Relaxed point defects in ZnZrN2 (I41/amd)

Each is one defect in a periodic cell, named by the atoms that it adds and removes. Nearby atoms may have rearranged, and its site needn't be the most stable one. Unless it was free, the lattice is the bulk crystal's, which may come from another functional.

One N vacancy (N47Zn24Zr24, net moment 0.8 μB), relaxed in r2SCAN:
95
Lattice="6.5702 6.5702 4.8351 6.5702 -6.5702 -4.8351 -10.9504 -2.1901 -14.5054" pbc="T T T"
N -2.243 -7.752 -16.017
Zn -2.156 -5.486 -15.985
N -4.22 -5.43 -15.49
N -0.132 -5.45 -15.473
Zn -2.187 -3.207 -13.661
N -4.407 -3.24 -13.567
N -0.224 -7.621 -13.545
N 0.152 -3.265 -13.53
Zr -0.062 -5.434 -13.275
Zr -8.713 -1.199 -13.345
Zr -4.369 -1.112 -13.294
Zr 0.011 -1.117 -13.301
N -6.61 -1.156 -13.117
N -2.155 -1.123 -13.094
N -2.182 -5.245 -12.981
Zn -6.444 -3.253 -12.937
Zn 2.151 -3.195 -12.887
N -4.389 -1.009 -11.108
N 0.055 -0.985 -11.081
N -0.033 -5.588 -10.971
Zr -6.625 -0.986 -10.882
Zr -2.169 -1.019 -10.874
Zr 2.116 -5.48 -10.825
Zr 2.226 -1.014 -10.767
N 2.107 -3.297 -10.703
N -2.156 -3.215 -10.574
Zn -4.348 -3.118 -10.581
Zn -4.373 1.042 -10.562
Zn -0.023 -3.068 -10.521
N -2.171 1.082 -10.549
Zn -0.044 1.096 -10.512
Zn 4.448 -5.499 -8.695
N -2.43 3.287 -8.693
N 2.057 -5.498 -8.631
N -2.141 -1.04 -8.576
Zr 2.213 -3.269 -8.488
N 2.291 -1.061 -8.541
N 4.377 -3.441 -8.379
Zr -2.227 -3.171 -8.417
Zr -2.209 1.156 -8.378
Zr 2.283 1.202 -8.434
N 0.002 -3.236 -8.336
N 0.023 1.188 -8.278
N -4.426 0.998 -8.243
Zn -4.281 -1.05 -8.053
Zn -0.076 -1.042 -8.111
Zn 4.395 -1.012 -8.101
N 6.585 -3.14 -6.341
N 2.208 -3.465 -6.244
Zn 2.208 -1.073 -6.194
N 2.21 1.175 -6.174
Zr -0.01 -3.389 -6.122
Zr 4.443 -3.429 -6.099
N -2.178 1.166 -6.122
N 0.061 -1.097 -5.985
N 4.286 -1.109 -5.96
Zr 0.051 1.136 -5.995
Zr 4.39 1.214 -5.994
N 0.06 3.329 -5.901
N 4.719 -5.512 -5.816
Zn -2.179 -1.083 -5.824
Zn 6.526 -1.134 -5.753
Zn -2.174 3.34 -5.783
Zn 2.213 -3.391 -4.012
N 4.359 -3.341 -3.957
Zn 2.205 0.953 -3.89
N 8.829 -3.302 -3.794
N 0.131 1.091 -3.794
Zn 6.503 1.059 -3.814
Zr 0.035 -1.234 -3.681
Zr 4.314 -1.241 -3.702
N 4.323 1.086 -3.727
Zr 0.018 3.428 -3.661
Zr 8.792 -1.131 -3.621
N 2.178 -1.207 -3.498
N 6.551 -1.216 -3.532
N 2.182 3.454 -3.475
Zn 6.534 -3.451 -3.393
Zn 4.336 1.021 -1.588
Zn 8.583 1.047 -1.631
Zn 0.085 1.063 -1.597
N 4.343 -1.212 -1.494
N 8.803 -0.985 -1.39
N 4.351 3.259 -1.361
Zr 6.464 -1.095 -1.259
Zr 2.14 -1.188 -1.24
Zr 11.062 -1.077 -1.232
Zr 2.119 3.245 -1.192
N 2.091 1.066 -1.062
N 6.48 1.058 -1.118
N 2.261 5.467 -1.013
Zn 4.385 3.128 0.831
N 6.522 3.225 0.86
N 4.409 5.578 1.285
N 6.579 5.218 3.273
